Relaxed structures from a DFT study of interstitial H in amorphous In-Ga-Zn oxide (In:Ga:Zn = 1:2:1)

They can include metastable forms and reference structures, such as a clean host or a free molecule. Learned potentials proposed many of the starting structures, and made any amorphous part.

A periodic cell (Ga36HIn18O99Zn18, charge +1), relaxed in r2SCAN:
172
Lattice="12.8074 0 0 0 12.8074 0 0 0 12.8074" pbc="T T T"
Ga 12.589 8.33 0.112
O 10.16 0.193 0.186
O 4.143 8.511 0.245
O 8.598 2.674 0.289
Ga 1.637 5.51 0.312
Zn 5.929 9.547 0.42
O 11.485 9.823 0.479
Ga 8.38 12.307 0.548
O 5.585 11.468 0.643
O 7.005 6.528 0.713
O 8.555 10.452 0.727
O 2.601 1.834 0.762
In 4.776 6.395 0.836
O 0.343 12.533 0.795
Ga 11.292 5.458 0.86
O 5.617 1.709 1.181
O 11.469 7.274 1.232
O 1.139 9.155 1.357
Zn 11.662 0.869 1.536
O 0.193 5.004 1.469
Ga 1.978 0.346 1.632
In 4.101 3.084 1.613
O 2.755 6.288 1.623
O 9.767 4.981 1.81
Ga 9.232 3.198 1.928
In 12.515 10.689 2.032
O 5.288 4.736 2.055
Zn 8.272 6.277 2.058
O 7.862 0.082 2.182
O 6.566 8.973 2.159
Ga 8.278 9.535 2.343
O 10.804 2.372 2.447
In 5.689 12.636 2.427
O 3.449 12.567 2.606
In 2.42 8.011 2.681
O 9.13 7.916 2.756
Ga 10.951 7.788 2.914
O 11.232 12.259 2.885
O 0.762 1.146 2.958
O 8.013 2.934 3.239
Zn 0.464 5.55 3.324
O 3.364 9.706 3.362
Zn 9.351 12.5 3.372
O 3.238 2.824 3.512
O 11.604 9.381 3.509
O 4.59 7.118 3.579
O 0.969 11.394 3.642
Ga 5.584 5.478 3.673
O 9.001 10.546 3.762
O 7.428 5.748 3.862
In 5.314 9.086 3.857
Ga 2.788 11.38 3.874
Ga 1.485 2.525 3.952
O 6.189 11.034 3.996
Ga 11.396 2.934 4.112
O 0.21 3.817 4.134
O 11.712 6.583 4.102
O 5.769 1.041 4.216
Ga 12.542 12.704 4.179
O 1.673 6.802 4.374
Ga 7.45 1.68 4.497
Zn 8.324 4.207 4.689
O 8.857 0.601 5.022
O 10.236 4.117 4.989
Ga 10.71 10.045 4.981
O 11.813 1.392 5.052
O 4.707 4.831 5.14
Zn 3.421 6.279 5.087
In 4.037 1.742 5.194
Zn 7.944 7.014 5.214
O 6.951 8.641 5.236
Ga 7.748 10.385 5.172
O 3.598 12.304 5.312
Ga 10.879 5.736 5.539
O 1.893 1.846 5.619
O 11.66 11.55 5.603
Zn 5.275 11.502 5.695
O 7.178 3.059 5.816
O 1.491 9.402 5.954
O 9.62 6.942 6.108
In 0.45 7.548 6.053
O 4.555 9.573 6.099
O 9.281 9.836 6.167
O 11.671 8.948 6.373
In 10.481 0.593 6.508
O 6.96 11.355 6.532
O 12.29 5.748 6.695
O 3.881 7.151 6.821
Ga 0.125 10.511 6.763
O 1.229 12.021 6.752
O 6.849 6.185 6.873
Ga 0.949 1.024 6.964
O 4.502 2.542 7.045
In 5.663 4.338 6.96
Ga 2.967 8.861 6.97
In 5.932 8.144 7.097
Zn 3.062 11.763 7.124
Ga 9.841 8.448 7.251
O 9.642 2.286 7.594
Zn 7.7 2.394 7.553
O 12.136 1.026 7.78
O 1.871 4.779 7.901
O 1.617 7.572 7.968
Ga 7.784 11.987 7.982
O 9.585 12.181 7.984
Zn 3.014 3.249 8.121
Ga 0.106 4.973 8.244
O 7.992 8.086 8.241
Ga 3.047 6.217 8.283
O 3.041 10.154 8.317
O 4.614 12.253 8.254
O 1.924 1.614 8.425
Ga 7.976 6.089 8.415
O 7.287 4.093 8.489
O 4.476 4.978 8.601
Zn 10.146 3.766 8.692
O 9.781 5.668 8.674
O 0.091 10.222 8.666
O 7.394 0.869 8.756
O 5.279 8.795 8.935
O 10.388 8.705 8.982
Zn 9.427 1.027 9.129
Ga 4.978 10.627 9.126
O 12.085 3.558 9.273
O 6.984 11.054 9.429
In 3.538 0.793 9.499
Zn 12.663 1.53 9.522
Ga 1.722 10.512 9.564
O 12.486 6.038 9.694
Ga 11.546 9.899 9.943
In 8.103 9.319 10.014
O 3.092 6.682 10.111
O 3.471 2.862 10.176
O 2.087 12.183 10.171
Ga 7.587 4.01 10.339
O 7.648 5.88 10.329
In 10.54 6.912 10.273
In 1.121 7.463 10.256
Zn 6.598 0.085 10.374
O 9.15 3.064 10.375
O 10.656 0.884 10.541
In 4.476 4.65 10.735
O 9.884 10.616 10.786
In 4.439 8.244 10.863
O 1.996 9.277 10.896
O 4.486 10.467 10.897
Ga 12.154 4.405 10.992
O 12.016 8.421 11.021
O 4.85 0.463 11.093
O 12.406 11.378 11.063
O 0.635 1.369 11.296
O 6.269 3.355 11.417
O 9.057 7.912 11.457
O 6.6 8.743 11.48
Ga 10.789 12.104 11.482
O 1.034 4.43 11.639
O 5.297 6.362 11.577
Ga 9.848 2.073 11.82
In 2.168 2.732 11.789
O 10.926 5.471 11.847
Ga 7.252 6.992 11.784
Ga 1.047 12.373 11.758
O 7.63 0.503 11.961
H 12.22 2.209 12.023
Ga 4.348 11.847 12.144
O 11.511 2.89 12.21
O 1.022 7.07 12.336
Zn 9.82 9.373 12.499
Ga 6.812 2.078 12.687
O 3.407 4.396 12.709
Zn 2.518 9.65 12.794
O 2.593 11.704 12.801

A periodic cell (Ga36HIn18O99Zn18, charge +1), relaxed in HSE06:
172
Lattice="12.8074 0 0 0 12.8074 0 0 0 12.8074" pbc="T T T"
Ga 12.59 8.336 0.111
O 10.161 0.146 0.206
O 4.146 8.494 0.219
O 8.611 2.65 0.285
Ga 1.628 5.531 0.318
Zn 5.912 9.539 0.428
O 11.496 9.825 0.484
O 5.559 11.46 0.649
Ga 8.384 12.294 0.552
O 6.991 6.516 0.704
O 8.547 10.439 0.724
O 2.604 1.843 0.782
In 4.766 6.372 0.812
O 0.351 12.533 0.804
Ga 11.289 5.472 0.851
O 5.623 1.717 1.182
O 11.462 7.282 1.223
O 1.144 9.148 1.368
Zn 11.637 0.841 1.529
O 0.187 5.031 1.469
Ga 1.98 0.347 1.635
In 4.113 3.079 1.626
O 2.76 6.312 1.606
O 9.758 4.975 1.776
Ga 9.245 3.192 1.919
In 12.519 10.682 2.037
O 5.261 4.751 2.073
Zn 8.26 6.275 2.058
O 7.851 0.056 2.181
O 6.562 8.968 2.164
Ga 8.271 9.533 2.34
O 10.817 2.376 2.439
In 5.687 12.63 2.422
O 3.45 12.546 2.592
O 9.128 7.918 2.729
In 2.417 8.011 2.689
Ga 10.943 7.793 2.902
O 11.235 12.246 2.892
O 0.782 1.131 2.975
O 8.027 2.925 3.227
Zn 0.452 5.548 3.337
O 3.364 9.691 3.38
Zn 9.342 12.484 3.382
O 3.255 2.806 3.521
O 11.585 9.383 3.502
O 4.586 7.126 3.606
O 0.971 11.384 3.639
Ga 5.579 5.492 3.684
O 8.983 10.537 3.764
O 7.424 5.748 3.875
In 5.316 9.082 3.851
Ga 2.792 11.374 3.866
Ga 1.502 2.511 3.959
O 6.178 11.018 3.992
Ga 11.409 2.929 4.103
O 0.226 3.8 4.12
O 11.692 6.58 4.083
O 5.773 1.037 4.208
Ga 12.545 12.696 4.171
O 1.668 6.818 4.377
Ga 7.451 1.682 4.49
Zn 8.333 4.193 4.677
O 8.873 0.626 5.014
O 11.819 1.385 5.042
O 10.252 4.123 4.97
Ga 10.72 10.041 4.988
Zn 3.425 6.3 5.105
In 4.049 1.731 5.197
O 4.717 4.854 5.159
Zn 7.923 7.006 5.245
Ga 7.746 10.368 5.175
O 6.931 8.638 5.251
O 3.602 12.297 5.306
Ga 10.881 5.743 5.528
O 1.91 1.841 5.624
O 11.668 11.544 5.603
Zn 5.28 11.482 5.688
O 7.181 3.056 5.811
O 1.492 9.406 5.976
O 9.615 6.927 6.119
In 0.458 7.56 6.063
O 4.546 9.576 6.132
O 9.285 9.81 6.153
O 11.677 8.942 6.365
In 10.492 0.614 6.499
O 6.979 11.376 6.512
O 12.294 5.761 6.684
O 3.878 7.155 6.849
Ga 0.124 10.517 6.765
O 1.23 12.023 6.771
O 6.831 6.2 6.905
Ga 0.958 1.022 6.957
O 4.502 2.559 7.027
In 5.659 4.345 6.971
Ga 2.957 8.856 6.999
In 5.917 8.151 7.106
Zn 3.064 11.735 7.111
Ga 9.849 8.439 7.25
O 9.652 2.294 7.595
Zn 7.713 2.401 7.552
O 12.146 1.052 7.77
O 1.878 4.789 7.909
O 9.585 12.19 7.946
O 1.605 7.568 7.959
Ga 7.787 11.986 7.975
Zn 3.024 3.255 8.134
Ga 0.118 5.008 8.239
Ga 3.051 6.219 8.304
O 7.998 8.092 8.251
O 3.026 10.149 8.341
O 4.593 12.247 8.265
O 1.924 1.621 8.428
Ga 7.977 6.107 8.427
O 7.277 4.095 8.481
O 4.463 4.955 8.632
Zn 10.161 3.772 8.701
O 9.774 5.677 8.694
O 0.072 10.241 8.664
O 7.408 0.862 8.751
O 5.288 8.805 8.937
O 10.407 8.692 8.97
Zn 9.448 1.012 9.103
Ga 4.96 10.626 9.134
O 12.107 3.59 9.267
O 6.991 11.046 9.417
In 3.524 0.78 9.51
Zn 12.756 1.575 9.489
Ga 1.695 10.532 9.566
O 12.505 6.059 9.696
Ga 11.539 9.898 9.944
In 8.089 9.311 10.014
O 3.09 6.754 10.097
O 3.462 2.837 10.204
O 2.066 12.199 10.168
Ga 7.587 4.015 10.324
O 7.624 5.878 10.324
In 10.548 6.922 10.271
In 1.121 7.49 10.26
Zn 6.607 0.078 10.368
O 9.158 3.103 10.37
O 10.6 0.882 10.566
In 4.506 4.596 10.755
O 9.88 10.608 10.775
In 4.474 8.228 10.86
O 1.91 9.319 10.912
O 4.47 10.445 10.9
Ga 12.18 4.429 10.986
O 11.997 8.424 11.026
O 4.847 0.432 11.075
O 12.389 11.397 11.06
O 0.642 1.383 11.3
O 6.287 3.336 11.408
O 9.052 7.911 11.441
O 6.6 8.726 11.475
Ga 10.77 12.102 11.481
O 5.285 6.332 11.568
O 1.05 4.435 11.656
Ga 9.855 2.114 11.795
In 2.168 2.738 11.82
O 10.946 5.482 11.837
Ga 7.257 6.984 11.784
Ga 1.033 12.378 11.762
O 7.609 0.481 11.978
H 12.225 2.216 11.989
Ga 4.339 11.835 12.141
O 11.524 2.9 12.179
O 1.017 7.08 12.329
Zn 9.827 9.378 12.491
Ga 6.822 2.062 12.688
O 3.427 4.385 12.717
Zn 2.515 9.642 12.781
O 2.586 11.709 12.787

A periodic cell (Ga36In18O99Zn18), relaxed in r2SCAN:
171
Lattice="12.8074 0 0 0 12.8074 0 0 0 12.8074" pbc="T T T"
Ga 12.571 8.336 0.135
O 10.099 0.173 0.155
O 4.15 8.519 0.238
O 8.511 2.65 0.322
Ga 1.613 5.505 0.326
Zn 5.958 9.54 0.412
O 11.45 9.825 0.494
Ga 8.341 12.287 0.535
O 5.583 11.458 0.649
O 2.605 1.844 0.734
O 6.996 6.561 0.72
O 8.526 10.431 0.715
O 0.349 12.569 0.736
In 4.754 6.421 0.839
Ga 11.271 5.438 0.877
O 5.574 1.699 1.185
O 11.453 7.265 1.242
Zn 11.743 1.115 1.354
O 1.117 9.191 1.357
O 0.181 5.01 1.497
Ga 1.972 0.359 1.6
In 4.081 3.101 1.596
O 2.736 6.305 1.64
O 9.736 4.99 1.821
Ga 9.192 3.205 1.926
O 5.281 4.748 2.031
In 12.479 10.765 1.993
Zn 8.27 6.306 2.059
O 7.84 0.068 2.174
O 6.569 8.987 2.172
Ga 8.28 9.553 2.355
In 5.675 12.639 2.431
O 10.721 2.362 2.518
O 3.429 12.59 2.608
In 2.386 8.034 2.687
O 9.131 7.936 2.785
O 11.239 12.358 2.788
O 0.728 1.213 2.878
Ga 10.958 7.809 2.925
O 7.959 2.962 3.24
Zn 0.454 5.569 3.344
Zn 9.384 12.567 3.326
O 3.347 9.722 3.363
O 3.22 2.858 3.497
O 11.598 9.419 3.491
Ga 5.594 5.488 3.648
O 4.598 7.128 3.555
O 0.952 11.457 3.608
O 9.006 10.59 3.757
Ga 1.463 2.55 3.916
O 7.431 5.77 3.858
In 5.306 9.096 3.861
Ga 2.766 11.398 3.874
O 6.175 11.043 3.999
Ga 11.366 2.955 4.133
O 0.185 3.832 4.142
O 11.707 6.603 4.123
Ga 12.508 12.768 4.108
O 5.759 1.048 4.218
O 1.674 6.81 4.383
Ga 7.442 1.691 4.496
Zn 8.316 4.222 4.688
O 8.872 0.631 5.003
O 10.218 4.138 5.016
Ga 10.704 10.07 4.97
O 11.817 1.413 5.059
O 4.72 4.834 5.109
Zn 3.434 6.283 5.061
In 4.012 1.746 5.173
Zn 7.974 7.035 5.203
O 6.965 8.653 5.231
Ga 7.749 10.406 5.16
O 3.586 12.3 5.32
O 1.867 1.805 5.552
Ga 10.896 5.739 5.572
O 11.654 11.573 5.577
Zn 5.266 11.501 5.708
O 7.19 3.062 5.825
O 1.49 9.403 5.924
O 9.636 6.951 6.123
In 0.456 7.531 6.093
O 4.573 9.56 6.077
O 9.281 9.841 6.162
O 11.673 8.955 6.371
In 10.488 0.611 6.514
O 6.974 11.396 6.511
O 12.323 5.692 6.701
Ga 0.126 10.507 6.74
O 3.924 7.131 6.792
O 1.212 12.016 6.782
In 5.674 4.344 6.936
O 6.875 6.166 6.861
Ga 2.979 8.853 6.936
Ga 0.956 1.028 6.95
O 4.511 2.569 6.998
In 5.945 8.122 7.089
Zn 3.053 11.805 7.151
Ga 9.854 8.459 7.256
O 9.645 2.29 7.625
Zn 7.704 2.396 7.559
O 12.15 1.1 7.773
O 1.694 7.596 7.915
O 1.852 4.764 7.976
Ga 7.799 11.984 7.978
O 9.598 12.198 7.99
Zn 3.041 3.253 8.123
O 7.983 8.068 8.234
O 2.046 1.569 8.324
Ga 0.085 4.969 8.341
Ga 3.05 6.214 8.264
O 3.062 10.151 8.281
O 4.634 12.251 8.262
Ga 7.978 6.071 8.425
O 7.283 4.08 8.506
O 4.485 4.98 8.579
O 9.773 5.651 8.687
O 0.094 10.18 8.657
O 7.391 0.861 8.757
Zn 10.142 3.758 8.753
O 5.27 8.777 8.922
O 10.356 8.717 9.001
Ga 4.984 10.612 9.108
Zn 9.4 1.039 9.167
O 12.043 3.582 9.424
O 7.003 11.03 9.408
In 3.524 0.778 9.53
O 12.47 6.259 9.525
Ga 1.736 10.456 9.53
Zn 12.535 1.495 9.57
In 8.144 9.297 10
Ga 11.552 9.883 9.953
O 3.101 6.655 10.105
O 2.126 12.106 10.15
O 3.471 2.875 10.173
O 7.633 5.855 10.339
In 10.595 6.86 10.291
In 1.133 7.43 10.3
Zn 6.579 0.054 10.356
O 9.138 3.02 10.427
Ga 7.579 3.984 10.358
O 10.684 0.889 10.536
In 4.461 4.667 10.723
O 9.882 10.613 10.79
In 4.442 8.243 10.855
O 2.049 9.238 10.873
O 4.524 10.46 10.89
O 12.407 11.372 11.05
O 4.845 0.46 11.106
O 12.013 8.435 11.064
O 0.754 1.336 11.168
Ga 12.03 3.999 11.305
O 6.236 3.35 11.418
O 9.08 7.87 11.456
O 6.623 8.737 11.466
Ga 10.793 12.1 11.482
O 5.293 6.366 11.583
O 0.956 4.427 11.657
Ga 1.068 12.376 11.711
In 2.136 2.752 11.77
Ga 7.26 6.984 11.783
Ga 9.836 2.023 11.911
O 10.976 5.418 11.852
O 7.578 0.48 11.955
Ga 4.353 11.829 12.144
O 1.04 7.091 12.377
Zn 9.805 9.358 12.489
O 11.383 2.776 12.563
Ga 6.762 2.057 12.682
O 3.365 4.428 12.703
Zn 2.509 9.642 12.79
O 2.6 11.688 12.792

A periodic cell (Ga36In18O99Zn18), relaxed in HSE06:
171
Lattice="12.8074 0 0 0 12.8074 0 0 0 12.8074" pbc="T T T"
O 10.102 0.176 0.137
Ga 12.576 8.338 0.138
O 4.154 8.498 0.213
O 8.521 2.634 0.318
Ga 1.609 5.513 0.334
Zn 5.936 9.53 0.416
O 11.467 9.825 0.502
Ga 8.351 12.289 0.533
O 2.606 1.852 0.746
O 6.982 6.55 0.711
O 8.54 10.438 0.714
O 5.562 11.451 0.656
O 0.36 12.566 0.747
In 4.742 6.395 0.811
Ga 11.27 5.452 0.872
O 5.578 1.708 1.185
O 11.456 7.272 1.241
Zn 11.732 1.084 1.373
O 1.126 9.181 1.366
O 0.176 5.03 1.498
Ga 1.971 0.367 1.609
In 4.086 3.096 1.608
O 2.741 6.328 1.627
O 9.727 4.991 1.791
Ga 9.202 3.206 1.915
O 5.256 4.759 2.043
In 12.487 10.758 2
Zn 8.26 6.312 2.057
O 7.837 0.053 2.168
O 6.571 8.993 2.171
Ga 8.279 9.563 2.348
In 5.677 12.638 2.424
O 10.737 2.378 2.504
O 3.429 12.575 2.597
O 9.134 7.946 2.748
In 2.389 8.034 2.693
O 11.239 12.347 2.792
O 0.736 1.203 2.894
Ga 10.952 7.817 2.916
O 7.977 2.954 3.231
Zn 9.373 12.553 3.341
Zn 0.444 5.566 3.356
O 3.35 9.711 3.375
O 3.227 2.836 3.502
O 11.583 9.423 3.489
O 4.598 7.14 3.575
O 0.955 11.454 3.605
Ga 5.592 5.504 3.651
O 8.993 10.583 3.762
Ga 1.472 2.537 3.929
O 7.429 5.772 3.868
In 5.311 9.095 3.854
Ga 2.77 11.393 3.867
O 6.171 11.03 3.995
Ga 11.374 2.954 4.125
O 0.197 3.82 4.135
O 11.691 6.605 4.11
Ga 12.507 12.757 4.109
O 5.761 1.045 4.207
O 1.67 6.825 4.383
Ga 7.439 1.695 4.491
Zn 8.325 4.211 4.675
O 8.877 0.651 5.002
O 11.807 1.407 5.046
O 10.232 4.146 5
Ga 10.715 10.067 4.98
O 4.73 4.859 5.118
Zn 3.44 6.305 5.073
In 4.019 1.734 5.173
Zn 7.951 7.023 5.239
O 6.95 8.649 5.243
Ga 7.749 10.39 5.165
O 3.591 12.291 5.316
O 1.876 1.791 5.557
Ga 10.899 5.747 5.564
O 11.663 11.569 5.579
Zn 5.27 11.479 5.7
O 7.19 3.065 5.817
O 1.489 9.405 5.94
O 9.631 6.941 6.133
In 0.462 7.54 6.099
O 4.568 9.556 6.094
O 9.287 9.821 6.154
O 11.679 8.95 6.367
In 10.493 0.637 6.514
O 6.986 11.399 6.5
O 12.322 5.709 6.697
Ga 0.129 10.51 6.745
O 3.925 7.133 6.814
O 1.211 12.016 6.804
In 5.668 4.353 6.937
O 6.86 6.178 6.89
Ga 0.97 1.026 6.965
O 4.514 2.589 6.97
Ga 2.974 8.85 6.951
In 5.932 8.128 7.096
Zn 3.055 11.789 7.146
Ga 9.861 8.452 7.256
O 9.647 2.304 7.625
Zn 7.707 2.406 7.554
O 12.16 1.126 7.766
O 1.689 7.587 7.898
O 1.853 4.767 7.983
Ga 7.797 11.984 7.973
O 9.591 12.219 7.962
Zn 3.054 3.254 8.132
O 7.984 8.071 8.246
O 2.079 1.564 8.316
Ga 0.091 4.993 8.338
Ga 3.049 6.212 8.274
O 3.053 10.142 8.295
O 4.622 12.24 8.276
Ga 7.975 6.086 8.441
O 7.275 4.084 8.503
O 4.472 4.96 8.595
O 7.389 0.857 8.748
O 9.764 5.661 8.709
O 0.082 10.191 8.658
Zn 10.143 3.768 8.764
O 5.277 8.784 8.923
O 10.366 8.713 8.995
Ga 4.97 10.608 9.117
Zn 9.392 1.043 9.151
O 12.048 3.609 9.422
O 7.014 11.023 9.402
In 3.511 0.762 9.545
O 12.481 6.276 9.527
Ga 1.72 10.461 9.53
Zn 12.521 1.509 9.578
In 8.135 9.291 10
Ga 11.551 9.879 9.954
O 3.101 6.698 10.093
O 3.467 2.858 10.199
O 2.118 12.105 10.15
Ga 7.577 3.982 10.349
O 7.622 5.849 10.343
In 10.602 6.874 10.289
In 1.137 7.437 10.311
Zn 6.581 0.049 10.351
O 9.13 3.022 10.423
O 10.674 0.894 10.524
In 4.473 4.631 10.732
In 4.468 8.226 10.849
O 9.887 10.614 10.78
O 1.993 9.254 10.878
O 4.516 10.438 10.895
O 12.402 11.382 11.05
O 4.84 0.431 11.094
O 12 8.437 11.071
O 0.771 1.334 11.162
Ga 12.041 4.026 11.298
O 6.245 3.337 11.413
O 9.076 7.878 11.442
O 6.623 8.721 11.46
Ga 10.79 12.107 11.463
O 5.283 6.34 11.571
O 0.967 4.424 11.674
Ga 1.067 12.374 11.716
In 2.132 2.751 11.787
O 10.991 5.441 11.846
Ga 7.265 6.979 11.784
Ga 9.847 2.037 11.899
O 7.564 0.469 11.963
Ga 4.345 11.815 12.142
O 1.035 7.092 12.374
O 11.386 2.796 12.528
Zn 9.82 9.369 12.48
Ga 6.77 2.05 12.684
O 3.372 4.424 12.713
Zn 2.509 9.63 12.777
O 2.596 11.681 12.78

A periodic cell (Ga36HIn18O99Zn18, charge +1), relaxed in r2SCAN:
172
Lattice="12.8074 0 0 0 12.8074 0 0 0 12.8074" pbc="T T T"
O 3.262 4.573 0.005
O 10.078 0.165 0.141
Ga 12.545 8.339 0.127
O 8.495 2.65 0.324
O 4.074 8.546 0.272
Ga 1.463 5.489 0.352
Zn 5.939 9.564 0.423
O 7.538 6.048 0.509
O 11.393 9.799 0.512
Ga 8.322 12.297 0.522
O 2.62 1.885 0.717
H 6.825 5.403 0.651
O 8.468 10.434 0.683
O 5.563 11.462 0.665
O 0.338 12.6 0.72
Ga 11.238 5.4 0.881
In 4.288 6.486 0.927
O 5.574 1.752 1.197
O 11.488 7.228 1.242
Zn 11.739 1.142 1.319
O 1.066 9.236 1.357
O 0.105 4.895 1.498
Ga 1.978 0.387 1.578
In 4.085 3.151 1.593
O 2.394 6.353 1.842
Ga 9.193 3.16 1.934
O 5.326 4.891 1.898
O 9.81 4.921 1.929
In 12.443 10.803 1.962
O 6.609 8.815 2.094
O 7.833 0.085 2.162
Zn 8.439 6.294 2.182
Ga 8.273 9.552 2.326
In 5.671 12.667 2.422
O 10.708 2.308 2.537
O 3.436 12.632 2.6
O 9.187 7.968 2.745
O 11.242 12.364 2.789
O 0.752 1.232 2.866
Ga 11.01 7.821 2.913
In 2.161 8.156 2.857
O 7.928 2.975 3.226
Zn 0.493 5.565 3.321
Zn 9.384 12.57 3.313
O 3.339 9.748 3.376
O 3.247 2.905 3.493
O 4.565 7.121 3.456
O 11.655 9.42 3.495
Ga 5.628 5.535 3.59
O 0.961 11.466 3.59
O 9.007 10.584 3.716
O 7.46 5.783 3.85
In 5.309 9.062 3.788
Ga 1.487 2.563 3.911
O 6.185 10.989 3.915
Ga 2.773 11.444 3.867
Ga 11.388 2.958 4.118
O 0.208 3.841 4.148
O 11.721 6.584 4.092
Ga 12.527 12.782 4.091
O 5.771 1.019 4.233
Ga 7.45 1.69 4.486
O 1.653 6.83 4.497
Zn 8.341 4.208 4.685
O 8.884 0.638 4.99
O 10.237 4.127 5.02
Zn 3.447 6.287 5.045
Ga 10.748 10.063 4.969
O 11.843 1.417 5.052
O 4.77 4.876 5.055
Ga 7.768 10.368 5.126
In 4.03 1.754 5.169
O 6.956 8.629 5.185
Zn 7.979 7.018 5.251
O 3.615 12.309 5.317
O 1.894 1.799 5.539
Ga 10.93 5.733 5.549
Zn 5.288 11.477 5.63
O 11.686 11.57 5.579
O 7.19 3.064 5.804
O 1.502 9.391 5.955
O 9.658 6.927 6.134
O 4.59 9.56 6.067
O 9.299 9.812 6.118
In 0.473 7.524 6.213
O 11.691 8.953 6.389
In 10.508 0.614 6.498
O 6.981 11.365 6.465
O 12.322 5.687 6.729
Ga 0.153 10.531 6.746
O 6.869 6.184 6.848
O 3.924 7.137 6.792
O 1.259 12.025 6.8
In 5.686 4.36 6.915
Ga 3.01 8.871 6.944
Ga 0.99 1.038 6.957
O 4.511 2.611 6.981
In 5.949 8.152 7.086
Ga 9.883 8.456 7.242
Zn 3.107 11.832 7.16
Zn 7.707 2.375 7.526
O 9.651 2.28 7.616
O 12.174 1.094 7.761
Ga 7.792 11.97 7.939
O 1.871 4.791 8.015
O 1.738 7.623 8.011
O 9.593 12.185 7.953
Zn 3.074 3.285 8.152
O 7.987 8.091 8.203
O 2.074 1.605 8.332
Ga 3.09 6.226 8.292
O 3.096 10.168 8.291
O 4.649 12.277 8.31
Ga 0.093 4.954 8.365
Ga 7.964 6.093 8.403
O 7.296 4.058 8.458
O 4.519 4.994 8.599
O 7.388 0.844 8.726
Zn 10.109 3.761 8.739
O 9.736 5.655 8.741
O 0.11 10.188 8.661
O 10.366 8.716 8.995
O 5.286 8.771 8.951
Zn 9.391 1.016 9.137
Ga 4.984 10.614 9.123
O 12.014 3.582 9.417
O 7.006 11.023 9.389
O 12.489 6.265 9.532
Ga 1.753 10.459 9.528
In 3.516 0.805 9.562
Zn 12.505 1.501 9.562
Ga 11.558 9.887 9.944
In 8.142 9.3 9.974
O 3.479 2.939 10.233
O 7.433 5.87 10.244
O 3.175 6.64 10.167
O 2.131 12.109 10.162
Zn 6.566 0.06 10.326
Ga 7.539 3.985 10.31
In 10.617 6.868 10.29
In 1.164 7.429 10.303
O 9.104 3.036 10.424
O 10.658 0.891 10.521
In 4.466 4.75 10.768
O 9.871 10.607 10.775
In 4.459 8.262 10.9
O 2.072 9.241 10.876
O 4.553 10.468 10.919
O 4.848 0.483 11.124
O 0.741 1.35 11.149
O 12.019 8.442 11.062
O 12.391 11.372 11.059
Ga 11.98 3.985 11.296
O 6.222 3.404 11.442
O 9.05 7.858 11.417
O 6.614 8.71 11.515
Ga 10.771 12.102 11.466
O 0.905 4.435 11.634
Ga 7.258 6.967 11.728
Ga 1.049 12.393 11.7
In 2.095 2.781 11.769
O 5.304 6.378 11.845
O 7.556 0.493 11.939
Ga 9.795 2.02 11.894
O 10.943 5.413 11.854
Ga 4.343 11.849 12.15
O 1.049 7.107 12.381
Zn 9.765 9.366 12.463
O 11.349 2.758 12.555
Ga 6.748 2.067 12.666
Zn 2.463 9.681 12.805
O 2.589 11.72 12.801
